Relaxed crystal structures

K2CN2 (I4/mmm), relaxed in r2SCAN:
{"group": "I4/mmm", "cell": {"a": 5.169, "c": 9.097}, "sites": [["K", "4d", 0, 0.5, 0.25], ["C", "2a", 0, 0, 0], ["N", "4e", 0, 0, 0.136]]}

K2CuBN2 (I4/mmm), relaxed in r2SCAN:
{"group": "I4/mmm", "cell": {"a": 5.817, "c": 6.262}, "sites": [["Cu", "2b", 0, 0, 0.5], ["K", "4d", 0, 0.5, 0.25], ["B", "2a", 0, 0, 0], ["N", "4e", 0, 0, 0.2129]]}

K2LiBN2 (I4/mmm), relaxed in r2SCAN:
{"group": "I4/mmm", "cell": {"a": 5.747, "c": 6.395}, "sites": [["Li", "2b", 0, 0, 0.5], ["K", "4d", 0, 0.5, 0.25], ["B", "2a", 0, 0, 0], ["N", "4e", 0, 0, 0.2106]]}

KB3H (I4/mmm), relaxed in r2SCAN:
{"group": "I4/mmm", "cell": {"a": 4.269, "c": 14.361}, "sites": [["K", "4e", 0, 0, 0.3617], ["B", "8i", 0.298, 0, 0], ["B", "4e", 0, 0, 0.0817], ["H", "4e", 0, 0, 0.1675]]}

KSiB2 (I4/mmm), relaxed in r2SCAN:
{"group": "I4/mmm", "cell": {"a": 4.426, "c": 14.877}, "sites": [["K", "4e", 0, 0, 0.3528], ["B", "8i", 0.3025, 0, 0], ["Si", "4e", 0, 0, 0.105]]}

KB2C (I4/mmm), relaxed in r2SCAN:
{"group": "I4/mmm", "cell": {"a": 4.099, "c": 13.232}, "sites": [["K", "4e", 0, 0, 0.3376], ["B", "8i", 0.2924, 0, 0], ["C", "4e", 0, 0, 0.0889]]}
